Relaxed point defects in Hf3Ni2Si3 (Cmcm)

Each is one defect in a periodic cell, named by the atoms that it adds and removes. Nearby atoms may have rearranged, and its site needn't be the most stable one. Unless it was free, the lattice is the bulk crystal's, which may come from another functional.

One interstitial N atom (Hf12NNi8Si12), relaxed in r2SCAN with the lattice free:
33
Lattice="5.7428 -4.9395 0 3.8289 -9.8784 0 -3.8295 19.7564 -12.895" pbc="T T T"
Si -0.013 11.006 -12.371
Si -1.899 15.941 -12.367
Ni 1.908 12.118 -11.892
Ni 3.837 7.106 -11.712
Hf 1.916 9.154 -11.368
Hf 0.002 14.096 -11.396
Hf 1.902 6.27 -9.655
Si -0.079 8.267 -9.655
N 1.938 10.372 -9.655
Hf 0.025 11.156 -9.655
Si -1.831 13.156 -9.655
Hf 5.745 -0.724 -7.941
Hf 3.83 4.218 -7.914
Ni 1.923 2.167 -7.597
Ni -0.006 7.179 -7.417
Si 3.816 1.127 -6.939
Si 1.93 6.063 -6.943
Si 3.823 -1.042 -5.855
Si 1.922 3.841 -5.91
Ni 5.734 -2.132 -5.292
Ni 3.838 2.796 -5.292
Hf 1.909 0.749 -4.9
Hf 0.008 5.689 -4.902
Si 7.659 -8.248 -3.209
Hf 5.745 -6.231 -3.225
Si 5.745 -3.308 -3.205
Hf 3.831 -1.292 -3.189
Hf 5.751 -9.128 -1.513
Hf 3.823 -4.19 -1.514
Ni 3.838 -7.082 -1.122
Ni 1.906 -2.131 -1.123
Si 5.737 -5.981 -0.56
Si 7.665 -10.976 -0.504

One interstitial O atom (Hf30Ni20OSi30), relaxed in r2SCAN with the lattice free:
81
Lattice="0 9.8391 0 -9.5534 -4.9196 0 0 0 12.8555" pbc="T T T"
Si -7.657 1.047 0.544
Si -3.832 1.105 0.512
Si -0.016 1.113 0.506
Si -5.745 6.033 0.506
Si -1.929 6.024 0.512
Ni -7.657 -2.775 1.144
Ni -5.757 2.153 1.099
Ni -1.928 2.162 1.115
Ni -3.833 7.082 1.115
Ni -0.005 7.072 1.099
Hf -5.736 -0.729 1.508
Hf -1.918 -0.713 1.495
Hf -7.657 4.209 1.494
Hf -3.843 4.207 1.495
Hf -0.025 4.191 1.508
Si -7.657 -1.6 3.198
Si -3.823 -1.589 3.198
Hf -7.657 1.315 3.198
Hf -3.841 1.32 3.198
Hf -0.022 1.314 3.198
Si -5.752 3.333 3.198
Si -1.938 3.331 3.198
Hf -5.739 6.233 3.198
Hf -1.92 6.24 3.198
Si -0.009 8.253 3.198
Hf -5.736 -0.729 4.887
Hf -1.918 -0.713 4.901
Hf -7.657 4.209 4.901
Hf -3.843 4.207 4.901
Hf -0.025 4.191 4.887
Ni -7.657 -2.775 5.252
Ni -5.757 2.153 5.296
Ni -1.928 2.162 5.28
Ni -3.833 7.082 5.28
Ni -0.005 7.072 5.296
Si -7.657 1.047 5.851
Si -3.832 1.105 5.884
Si -0.016 1.113 5.889
Si -5.745 6.033 5.889
Si -1.929 6.024 5.884
Si -7.657 -1.116 6.923
Si -3.821 -1.084 6.93
Si -5.743 3.83 6.936
Si -1.94 3.836 6.93
Si -0.018 8.75 6.936
Ni -7.657 2.699 7.406
Ni -5.731 -2.119 7.531
Ni -0.03 2.801 7.531
Ni -3.838 2.768 7.553
Ni -1.923 7.688 7.553
Hf -5.739 0.728 7.909
Hf -1.903 0.733 7.92
Hf -0.022 5.647 7.909
Hf -7.657 5.673 7.929
Hf -3.858 5.653 7.92
Hf -7.657 -1.311 9.625
Hf -3.769 -1.285 9.625
Si -7.657 1.478 9.625
Si -3.829 1.558 9.625
Si -0.082 1.744 9.625
Hf -5.744 3.592 9.625
Hf -1.992 3.634 9.625
O -7.657 4.435 9.625
Si -1.932 6.478 9.625
Si -5.679 6.664 9.625
Hf -0.018 8.512 9.625
Hf -5.739 0.728 11.342
Hf -1.903 0.733 11.331
Hf -0.022 5.647 11.342
Hf -7.657 5.673 11.322
Hf -3.858 5.653 11.331
Ni -5.731 -2.119 11.72
Ni -3.838 2.768 11.698
Ni -0.03 2.801 11.72
Ni -1.923 7.688 11.698
Ni -7.657 2.699 11.845
Si -7.657 -1.116 12.328
Si -3.821 -1.084 12.321
Si -5.743 3.83 12.315
Si -1.94 3.836 12.321
Si -0.018 8.75 12.315

One interstitial H atom (HHf30Ni20Si30), relaxed in r2SCAN with the lattice free:
81
Lattice="0 9.7981 0 -9.5592 -4.899 0 0 0 12.8507" pbc="T T T"
Si -7.658 1.086 0.52
Si -3.834 1.099 0.512
Si -0.009 1.106 0.511
Si -5.748 6.005 0.511
Si -1.923 5.998 0.512
Ni -7.658 -2.756 1.136
Ni -5.749 2.146 1.115
Ni -1.923 2.143 1.124
Ni -3.834 7.042 1.124
Ni -0.008 7.046 1.115
Hf -5.745 -0.72 1.501
Hf -1.922 -0.717 1.5
Hf -7.658 4.185 1.501
Hf -3.836 4.182 1.5
Hf -0.012 4.179 1.501
Si -7.658 -1.577 3.201
Si -3.833 -1.578 3.201
Hf -7.658 1.313 3.201
Hf -3.833 1.313 3.201
Hf -0.012 1.312 3.201
Si -5.748 3.32 3.201
Si -1.925 3.321 3.201
Hf -5.746 6.211 3.201
Hf -1.924 6.212 3.201
Si -0.01 8.219 3.201
Hf -5.745 -0.72 4.901
Hf -1.922 -0.717 4.902
Hf -7.658 4.185 4.902
Hf -3.836 4.182 4.902
Hf -0.012 4.179 4.901
Ni -7.658 -2.756 5.267
Ni -5.749 2.146 5.287
Ni -1.923 2.143 5.278
Ni -3.834 7.042 5.278
Ni -0.008 7.046 5.287
Si -7.658 1.086 5.883
Si -3.834 1.099 5.89
Si -0.009 1.106 5.892
Si -5.748 6.005 5.892
Si -1.923 5.998 5.89
Si -7.658 -1.1 6.934
Si -3.83 -1.093 6.936
Si -5.752 3.812 6.94
Si -1.927 3.806 6.936
Si -0.005 8.711 6.94
Ni -7.658 2.744 7.526
Ni -3.843 2.765 7.546
Ni -1.914 7.664 7.546
Ni -5.743 -2.131 7.551
Ni -0.014 2.768 7.551
Hf -5.744 0.723 7.921
Hf -1.921 0.728 7.927
Hf -7.658 5.64 7.913
Hf -3.836 5.627 7.927
Hf -0.014 5.622 7.921
Hf -7.658 -1.308 9.627
Hf -3.816 -1.298 9.627
Si -7.658 1.558 9.627
Si -3.835 1.58 9.627
Si -0.029 1.625 9.627
Hf -5.749 3.587 9.627
Hf -1.941 3.601 9.627
H -7.658 4.463 9.627
Si -5.729 6.524 9.627
Si -1.923 6.479 9.627
Hf -0.009 8.486 9.627
Hf -5.744 0.723 11.333
Hf -1.921 0.728 11.326
Hf -7.658 5.64 11.34
Hf -3.836 5.627 11.326
Hf -0.014 5.622 11.333
Ni -5.743 -2.131 11.702
Ni -7.658 2.744 11.727
Ni -3.843 2.765 11.708
Ni -0.014 2.768 11.702
Ni -1.914 7.664 11.708
Si -7.658 -1.1 12.32
Si -3.83 -1.093 12.317
Si -5.752 3.812 12.313
Si -1.927 3.806 12.317
Si -0.005 8.711 12.313

One interstitial B atom (BHf30Ni20Si30), relaxed in r2SCAN with the lattice free:
81
Lattice="0 9.7802 0 -9.6194 -4.8901 0 0 0 12.8379" pbc="T T T"
Si -7.687 1.078 0.524
Si -3.854 1.078 0.524
Si -0.005 1.094 0.538
Si -1.917 5.984 0.538
Si -5.771 6.088 0.476
Ni -9.604 2.143 1.118
Ni -1.937 2.143 1.118
Ni -5.771 2.153 1.08
Ni -7.716 -2.764 1.176
Ni -3.825 7.016 1.176
Hf -9.618 -0.728 1.514
Hf -5.771 -0.735 1.5
Hf -1.923 -0.728 1.514
Hf -7.683 4.195 1.504
Hf -3.859 4.195 1.504
Si -7.699 -1.571 3.205
Si -3.842 -1.571 3.205
Hf -7.683 1.318 3.205
Hf -3.858 1.318 3.205
Hf -0.02 1.314 3.205
Si -9.603 3.323 3.205
Si -5.771 3.333 3.205
Si -1.939 3.323 3.205
Hf -5.771 6.209 3.205
Hf -1.902 6.204 3.205
Hf -9.618 -0.728 4.896
Hf -5.771 -0.735 4.911
Hf -1.923 -0.728 4.896
Hf -7.683 4.195 4.907
Hf -3.859 4.195 4.907
Ni -7.716 -2.764 5.235
Ni -3.825 7.016 5.235
Ni -9.604 2.143 5.293
Ni -1.937 2.143 5.293
Ni -5.771 2.153 5.33
Si -7.687 1.078 5.887
Si -3.855 1.078 5.887
Si -0.005 1.094 5.873
Si -1.917 5.984 5.873
Si -5.771 6.088 5.934
Si -7.71 -1.131 6.925
Si -3.831 -1.131 6.925
Si -9.599 3.808 6.937
Si -5.771 3.845 6.947
Si -1.943 3.808 6.937
Ni -0.045 2.746 7.515
Ni -7.677 2.756 7.519
Ni -3.864 2.756 7.519
Ni -1.877 7.636 7.515
Ni -5.771 -2.034 7.74
Hf -9.608 0.734 7.895
Hf -1.933 0.734 7.895
Hf -7.713 5.628 7.923
Hf -3.828 5.628 7.923
Hf -5.771 0.685 7.964
Hf -7.99 -1.313 9.624
Hf -3.552 -1.313 9.624
B -5.771 -1.089 9.624
Si -0.047 1.502 9.624
Si -7.733 1.627 9.624
Si -3.808 1.627 9.624
Hf -5.771 3.578 9.624
Hf -1.893 3.585 9.624
Si -1.875 6.393 9.624
Si -5.771 6.466 9.624
Hf -0.029 8.475 9.624
Hf -5.771 0.685 11.284
Hf -7.713 5.628 11.325
Hf -3.828 5.628 11.325
Hf -9.608 0.734 11.353
Hf -1.933 0.734 11.353
Ni -5.771 -2.034 11.509
Ni -0.045 2.746 11.733
Ni -7.677 2.756 11.729
Ni -3.864 2.756 11.729
Ni -1.877 7.636 11.733
Si -7.71 -1.131 12.324
Si -3.831 -1.131 12.324
Si -9.599 3.808 12.312
Si -5.771 3.845 12.301
Si -1.943 3.808 12.312

One interstitial C atom (CHf30Ni20Si30), relaxed in r2SCAN with the lattice free:
81
Lattice="0 9.7774 0 -9.6042 -4.8887 0 0 0 12.8406" pbc="T T T"
Si -7.667 1.068 0.521
Si -3.856 1.068 0.521
Si -0.012 1.103 0.53
Si -1.907 5.992 0.53
Si -5.762 6.113 0.465
Ni -9.575 2.144 1.113
Ni -1.948 2.144 1.113
Ni -5.762 2.159 1.074
Ni -7.71 -2.774 1.194
Ni -3.813 7.003 1.194
Hf -5.762 -0.74 1.501
Hf -1.92 -0.728 1.512
Hf -7.671 4.199 1.502
Hf -3.852 4.199 1.502
Hf 0.001 4.161 1.512
Si -7.692 -1.573 3.206
Si -3.831 -1.573 3.206
Hf -7.666 1.317 3.206
Hf -3.857 1.317 3.206
Hf -0.035 1.314 3.206
Si -9.584 3.326 3.206
Si -5.762 3.336 3.206
Si -1.94 3.326 3.206
Hf -5.762 6.21 3.206
Hf -1.884 6.202 3.206
Hf -5.762 -0.74 4.911
Hf -1.92 -0.728 4.9
Hf -7.671 4.199 4.91
Hf -3.852 4.199 4.91
Hf 0.001 4.161 4.9
Ni -7.71 -2.774 5.218
Ni -3.813 7.003 5.218
Ni -9.575 2.144 5.299
Ni -1.948 2.144 5.299
Ni -5.762 2.159 5.338
Si -7.667 1.068 5.891
Si -3.856 1.068 5.891
Si -0.012 1.103 5.882
Si -1.907 5.992 5.882
Si -5.762 6.113 5.946
Si -7.699 -1.151 6.913
Si -3.824 -1.151 6.913
Si -9.589 3.811 6.939
Si -1.935 3.811 6.939
Si -5.762 3.855 6.95
Ni -0.043 2.749 7.543
Ni -7.665 2.754 7.506
Ni -3.858 2.754 7.506
Ni -1.876 7.638 7.543
Ni -5.762 -2.044 7.763
Hf -9.585 0.726 7.897
Hf -1.939 0.726 7.897
Hf -7.703 5.627 7.928
Hf -3.821 5.627 7.928
Hf -5.762 0.663 7.975
Hf -7.879 -1.316 9.626
Hf -3.644 -1.316 9.626
C -5.762 -1.021 9.626
Si -0.048 1.513 9.626
Si -7.725 1.649 9.626
Si -3.798 1.649 9.626
Hf -5.762 3.558 9.626
Hf -1.888 3.59 9.626
Si -5.762 6.421 9.626
Si -1.871 6.402 9.626
Hf -0.031 8.479 9.626
Hf -5.762 0.663 11.278
Hf -7.703 5.627 11.324
Hf -3.821 5.627 11.324
Hf -9.585 0.726 11.355
Hf -1.939 0.726 11.355
Ni -5.762 -2.044 11.49
Ni -0.043 2.749 11.71
Ni -7.665 2.754 11.746
Ni -3.858 2.754 11.746
Ni -1.876 7.638 11.71
Si -7.699 -1.151 12.339
Si -3.824 -1.151 12.339
Si -9.589 3.811 12.313
Si -1.935 3.811 12.313
Si -5.762 3.855 12.303

One interstitial S atom (Hf30Ni20SSi30), relaxed in r2SCAN with the lattice free:
81
Lattice="0 9.7879 0 -9.6389 -4.8939 0 0 0 12.8952" pbc="T T T"
Si -7.719 1.108 0.5
Si -3.868 1.101 0.508
Si -0.017 1.108 0.5
Si -5.82 6.059 0.475
Si -1.916 6.059 0.475
Ni -7.77 -2.723 1.122
Ni -5.804 2.13 1.11
Ni -1.932 2.13 1.11
Ni -9.605 2.171 1.122
Ni -3.868 7.04 1.196
Hf -3.868 4.097 1.407
Hf -5.82 -0.709 1.492
Hf -1.916 -0.709 1.492
Hf -7.7 4.182 1.458
Hf -0.036 4.182 1.458
Hf -9.595 -3.563 3.209
Si -7.787 -1.429 3.209
Si -3.868 -1.401 3.209
Hf -7.78 1.331 3.209
Hf -3.868 1.367 3.209
Si -5.851 3.247 3.209
Si -1.885 3.247 3.209
Si -9.588 3.465 3.209
S -3.868 5.755 3.209
Hf -6.14 6.273 3.209
Hf -1.596 6.273 3.209
Hf -5.82 -0.709 4.925
Hf -1.916 -0.709 4.925
Hf -3.868 4.097 5.01
Hf -7.7 4.182 4.959
Hf -0.036 4.182 4.959
Ni -3.868 7.04 5.221
Ni -7.77 -2.723 5.296
Ni -5.804 2.13 5.307
Ni -1.932 2.13 5.307
Ni -9.605 2.171 5.296
Si -7.719 1.108 5.918
Si -3.868 1.101 5.91
Si -0.017 1.108 5.918
Si -5.82 6.059 5.943
Si -1.916 6.059 5.943
Si -3.868 -1.137 6.94
Si -7.728 -1.078 6.975
Si -5.804 3.819 6.976
Si -1.932 3.819 6.976
Si -0.009 8.71 6.975
Ni -5.809 -2.09 7.63
Ni -7.722 2.773 7.575
Ni -3.868 2.782 7.583
Ni -0.014 2.773 7.575
Ni -1.927 7.698 7.63
Hf -3.868 5.654 7.938
Hf -5.789 0.737 7.953
Hf -1.947 0.737 7.953
Hf -7.725 5.648 7.958
Hf -0.011 5.648 7.958
Hf -7.742 -1.289 9.656
Hf -3.868 -1.291 9.656
Si -7.716 1.589 9.656
Si -3.868 1.594 9.656
Si -0.02 1.589 9.656
Hf -9.633 3.605 9.656
Hf -5.801 3.604 9.656
Hf -1.935 3.604 9.656
Si -5.798 6.487 9.656
Si -1.938 6.487 9.656
Hf -5.789 0.737 11.36
Hf -1.947 0.737 11.36
Hf -7.725 5.648 11.355
Hf -0.011 5.648 11.355
Hf -3.868 5.654 11.375
Ni -5.809 -2.09 11.683
Ni -7.722 2.773 11.737
Ni -3.868 2.782 11.729
Ni -0.014 2.773 11.737
Ni -1.927 7.698 11.683
Si -7.728 -1.078 12.338
Si -5.804 3.819 12.337
Si -1.932 3.819 12.337
Si -0.009 8.71 12.338
Si -3.868 -1.137 12.373
